Relaxed surfaces of C18Na7B3H12 (P3m1)

Miller indices refer to the conventional cell with roughly a = 4.3 Å, c = 26.6 Å. A slab's termination, or an adsorbate's site, needn't be the most stable one. Unless it was free, the lattice is the bulk crystal's, which may come from another functional.

A (0 1 -1 10) slab (15 B, 90 C, 60 H and 35 Na atoms), relaxed in r2SCAN+rVV10 with the first 69 atoms held:
200
Lattice="4.3011 0 0 0 45.318 0 0 0 25.5803" pbc="T T F"
C 0.717 3.279 10.764
C 3.584 3.279 10.764
Na 2.151 18.228 10.989
C 1.434 22.572 11.26
C 2.867 22.572 11.26
C 0.717 36.117 11.333
C 3.584 36.117 11.333
H 0 42.017 11.365
C 1.433 4.298 11.471
C 2.868 4.298 11.471
H 2.151 10.182 11.532
H 2.151 45.08 11.477
H 0 13.236 11.653
H 2.151 14.641 11.806
H 0 17.695 11.926
C 0.717 23.592 11.968
C 3.584 23.592 11.968
C 1.434 37.137 12.04
C 2.867 37.137 12.04
Na 0 28.056 12.066
C 0.716 5.319 12.178
C 3.585 5.319 12.178
Na 2.151 41.484 12.308
Na 0 9.654 12.462
H 1.161 43.669 12.51
H 3.141 43.669 12.51
B 2.151 44.384 12.483
Na 2.151 1.992 12.62
Na 0 33.694 12.649
H 0.992 11.831 12.675
H 3.309 11.831 12.675
B 0 12.541 12.657
C 1.433 24.613 12.675
C 2.868 24.613 12.675
C 0.717 38.158 12.748
C 3.584 38.158 12.748
Na 0 15.47 12.789
C 1.434 6.34 12.886
C 2.867 6.34 12.886
B 0 18.398 12.924
H 0.992 19.108 12.905
H 3.309 19.108 12.905
Na 0 21.29 13.11
C 0.716 25.633 13.382
C 3.585 25.633 13.382
C 1.433 39.178 13.455
C 2.868 39.178 13.455
H 2.151 45.079 13.487
H 0 2.824 13.599
C 0.718 7.36 13.592
C 3.583 7.36 13.592
H 0 13.243 13.654
H 2.151 16.298 13.775
H 0 17.703 13.927
H 2.151 20.757 14.048
C 1.434 26.654 14.089
C 2.868 26.654 14.089
Na 2.151 31.117 14.188
C 0.716 40.199 14.162
C 3.585 40.199 14.162
C 1.434 8.38 14.299
C 2.867 8.38 14.299
Na 0 44.545 14.429
H 0.99 1.413 14.632
H 3.311 1.413 14.632
B 0 2.127 14.605
Na 2.151 12.716 14.583
C 0.717 27.674 14.796
C 3.584 27.674 14.796
Na 0 29.583 6.731
H 1.136 39.469 6.7
H 3.165 39.469 6.7
B 2.151 39.444 7.352
Na 2.151 42.429 7.432
H 0 7.355 7.55
H 0 11.348 7.736
C 0.653 17.422 7.977
C 3.649 17.422 7.977
C 0.67 44.493 8.017
C 3.631 44.493 8.017
H 1.007 5.784 8.234
H 3.294 5.784 8.234
C 1.471 30.809 8.215
C 2.83 30.809 8.215
Na 2.151 36.779 8.202
Na 0 3.717 8.286
H 2.151 40.186 8.328
B 0 6.464 8.384
Na 0 15.077 8.545
C 1.438 18.498 8.471
C 2.863 18.498 8.471
C 1.433 0.247 8.581
C 2.868 0.247 8.581
H 1 12.821 8.594
H 3.301 12.821 8.594
B 0 12.133 8.675
C 0.721 31.928 8.709
C 3.58 31.928 8.709
Na 0 39.408 8.681
Na 0 9.403 8.757
Na 2.151 28.378 8.959
C 0.718 19.562 9.098
C 3.583 19.562 9.098
C 0.717 1.278 9.271
C 3.584 1.278 9.271
C 1.431 33.033 9.264
C 2.87 33.033 9.264
H 0 41.762 9.402
H 0 6.921 9.52
H 2.151 9.975 9.538
Na 0 25.31 9.745
H 0 11.534 9.755
H 2.151 14.633 9.798
C 1.436 20.589 9.794
C 2.865 20.589 9.794
C 0.715 34.102 9.9
C 3.587 34.102 9.9
C 1.437 2.297 10.003
C 2.864 2.297 10.003
Na 2.151 6.553 10.227
Na 0 43.988 10.405
C 0.714 21.582 10.518
C 3.587 21.582 10.518
B 0 41.188 10.482
B 2.151 9.38 10.605
Na 2.151 12.49 10.572
C 1.436 35.123 10.593
C 2.865 35.123 10.593
H 0.989 40.49 10.584
H 3.312 40.49 10.584
H 1.165 8.667 10.689
H 3.136 8.667 10.689
B 2.151 15.334 10.799
H 1.152 16.031 10.775
H 3.149 16.031 10.775
Na 2.151 30.938 10.849
Na 2.151 35.888 14.486
H 1.152 14.907 14.807
H 3.149 14.907 14.807
B 2.151 15.605 14.782
H 1.165 22.282 14.877
H 3.136 22.282 14.877
C 1.438 41.188 14.909
C 2.863 41.188 14.909
C 0.713 9.374 15.034
C 3.588 9.374 15.034
Na 2.151 18.452 15.006
B 2.151 21.569 14.966
Na 2.151 24.402 15.348
C 1.438 28.664 15.533
C 2.863 28.664 15.533
H 0 2.858 15.574
C 0.715 42.184 15.63
C 3.586 42.184 15.63
H 2.151 5.486 15.81
C 1.435 10.362 15.767
C 2.866 10.362 15.767
H 2.151 16.306 15.783
H 0 19.41 15.82
H 2.151 20.983 16.039
H 0 24.04 16.042
Na 0 38.229 16.08
C 0.715 29.713 16.211
C 3.586 29.713 16.211
C 1.432 43.211 16.324
C 2.869 43.211 16.324
C 0.718 11.382 16.477
C 3.583 11.382 16.477
Na 0 6.403 16.588
Na 2.151 2.409 16.703
Na 0 21.547 16.817
C 1.441 30.798 16.805
C 2.86 30.798 16.805
B 0 18.813 16.9
B 2.151 5.116 16.986
Na 0 15.863 17.039
H 1 18.124 16.982
H 3.301 18.124 16.982
Na 0 34.287 17.035
C 0.711 44.273 16.955
C 3.59 44.273 16.955
C 1.437 12.442 17.112
C 2.864 12.442 17.112
H 1.151 4.465 17.213
H 3.15 4.465 17.213
B 0 24.49 17.182
C 0.654 31.898 17.238
C 3.647 31.898 17.238
H 1.006 25.17 17.336
H 3.295 25.17 17.336
Na 0 27.251 17.271
C 1.504 0.015 17.462
C 2.798 0.015 17.462
C 0.653 13.516 17.613
C 3.648 13.516 17.613
H 2.151 6.092 17.729
H 0 19.598 17.839
H 0 8.214 17.901
H 0 23.593 18.01
Na 2.151 8.582 18.107

A (11-22) slab (15 B, 90 C, 60 H and 35 Na atoms), relaxed in r2SCAN+rVV10 with the first 80 atoms held:
200
Lattice="7.4498 0 0 0 26.1675 0 0 0 26.2444" pbc="T T F"
H 2.483 12.984 10.993
C 1.242 17.999 11.102
C 3.725 17.999 11.102
C 6.208 17.999 11.102
B 2.483 14.188 11.194
Na 6.208 1.843 11.317
H 3.629 14.602 11.262
Na 0 15.661 11.439
H 2.582 2.907 11.494
C 0 7.209 11.483
C 2.484 7.209 11.485
C 4.966 7.209 11.484
B 3.725 3.33 11.564
H 0.573 10.537 11.591
C 0 25.668 11.653
C 2.484 25.668 11.653
C 4.966 25.668 11.653
H 3.725 4.537 11.766
Na 1.242 4.863 11.82
H 4.298 10.51 11.755
H 1.911 14.439 12.241
Na 2.483 20.309 12.214
H 5.635 14.411 12.405
C 6.209 25.55 12.36
C 1.241 25.55 12.36
C 3.725 25.55 12.36
H 4.296 2.744 12.47
C 1.242 17.763 12.516
C 3.725 17.763 12.516
C 6.208 17.763 12.516
H 0.572 2.716 12.639
Na 6.208 9.297 12.559
H 2.579 10.347 12.734
Na 4.967 23.005 12.663
B 3.725 10.76 12.803
C 0 6.973 12.899
C 2.484 6.973 12.898
C 4.966 6.973 12.898
H 3.725 11.964 13.003
Na 1.242 12.298 13.059
H 6.208 12.63 13.114
C 0 17.646 13.224
C 2.483 17.646 13.223
C 4.967 17.646 13.223
B 6.208 13.835 13.315
Na 2.483 1.49 13.438
H 7.354 14.248 13.384
H 6.307 2.553 13.615
C 1.241 6.855 13.606
C 3.725 6.855 13.605
C 6.209 6.855 13.606
Na 3.725 15.308 13.56
B 0 2.977 13.686
H 4.298 10.184 13.712
C 1.241 25.314 13.774
C 3.725 25.314 13.775
C 6.209 25.314 13.774
H 0 4.184 13.887
Na 4.967 4.51 13.941
H 0.573 10.156 13.876
Na 6.208 19.956 14.335
H 5.635 14.085 14.362
H 1.911 14.058 14.527
C 0 25.197 14.481
C 2.484 25.197 14.482
C 4.966 25.197 14.482
H 0.572 2.391 14.592
C 0 17.41 14.637
C 2.483 17.41 14.638
C 4.967 17.41 14.638
Na 2.483 8.943 14.68
H 4.296 2.363 14.76
Na 1.242 22.651 14.784
H 6.304 9.993 14.855
B 0 10.407 14.924
C 1.241 6.62 15.019
C 3.725 6.62 15.02
C 6.209 6.62 15.019
H 0 11.611 15.125
Na 4.967 11.945 15.18
Na 6.181 23.497 5.767
Na 2.43 19.238 6.434
Na 1.145 7.065 6.865
H 4.444 11.843 7.191
Na 3.476 9.592 7.454
H 2.484 11.719 7.564
C 0.006 24.022 7.705
C 4.968 23.997 7.734
C 2.493 23.821 7.819
Na 0.262 21.436 7.936
Na 4.081 21.632 7.863
B 3.569 12.115 8.007
H 5.776 15.166 8.049
Na 0.324 0.784 8.101
Na 6.448 10.036 8.234
H 3.528 13.325 8.181
H 0.754 3.119 8.281
C 1.253 24.343 8.332
C 3.725 24.346 8.348
C 6.212 24.454 8.294
C 3.725 19.129 8.442
C 1.235 19.165 8.471
C 6.208 19.339 8.534
C 2.476 7.87 8.697
C 7.442 7.906 8.708
C 4.959 8.08 8.741
H 6.405 13.391 8.689
B 6.36 14.587 8.95
H 6.452 2.477 9.019
H 3.772 11.523 9.064
Na 1.256 12.996 9.063
H 0.028 15.072 9.061
C 2.481 18.775 9.076
C 4.971 18.87 9.1
C 7.443 18.887 9.119
Na 4.063 16.103 9.178
B 0.108 2.941 9.309
C 1.236 7.67 9.382
C 3.721 7.755 9.397
C 6.199 7.76 9.396
C 1.252 25.101 9.592
C 3.724 25.133 9.581
C 6.21 25.153 9.577
H 0.642 10.918 9.657
H 7.386 3.996 9.903
H 0.717 2.141 10.015
H 5.764 14.726 10.021
C 0.005 25.379 10.243
C 2.488 25.393 10.241
C 4.964 25.411 10.231
H 1.942 14.796 10.279
C 2.483 18.202 10.422
C 4.97 18.232 10.425
C 7.447 18.236 10.429
H 4.288 3.108 10.51
H 6.31 10.714 10.54
B 0.005 11.13 10.682
C 1.243 7.347 10.795
C 3.724 7.364 10.797
C 6.203 7.35 10.791
H 7.41 12.329 10.924
Na 4.949 12.607 10.889
H 2.516 12.261 15.169
C 1.242 17.273 15.325
C 3.726 17.264 15.329
C 6.21 17.261 15.33
B 2.48 13.455 15.423
H 3.629 13.863 15.561
H 3.277 3.797 15.682
C 0 6.509 15.722
C 2.482 6.497 15.717
C 4.966 6.502 15.718
B 3.707 2.658 15.793
H 0.541 9.798 15.836
C 2.478 24.934 15.917
C 7.449 24.906 15.907
C 4.965 24.971 15.918
H 2.784 1.878 15.965
H 4.244 9.843 16.114
Na 6.324 1.336 16.457
H 1.846 13.66 16.451
C 1.236 24.766 16.62
C 6.209 24.812 16.617
C 3.719 24.888 16.64
C 3.734 16.843 16.722
C 1.248 16.935 16.736
C 6.213 16.854 16.729
H 4.471 2.62 16.76
H 2.485 9.609 17.015
H 6.186 12.984 17.049
C 2.48 6.162 17.128
C 4.966 6.2 17.137
B 3.606 10.08 17.143
Na 1.256 11.578 17.053
C 0.002 6.237 17.152
Na 5.995 8.679 17.218
H 3.575 11.295 17.31
C 4.973 16.513 17.372
C 0.009 16.726 17.422
C 2.492 16.687 17.406
H 0.801 1.882 17.581
C 3.719 5.927 17.815
C 1.243 5.964 17.829
Na 3.484 14.532 17.832
C 6.209 6.09 17.854
H 6.467 11.212 17.973
Na 2.185 3.769 18.11
H 4.124 9.559 18.111
B 6.403 12.424 18.121
Na 2.081 26.044 18.351
H 0.034 12.846 18.55
Na 5.098 24.184 18.532
Na 6.447 14.933 18.574
B 0.495 1.876 18.778
H 5.528 12.698 18.933
H 7.319 0.859 19.024
H 7.326 2.883 19.053
H 1.558 1.866 19.418
Na 1.345 17.221 19.358
Na 5.087 5.388 19.76
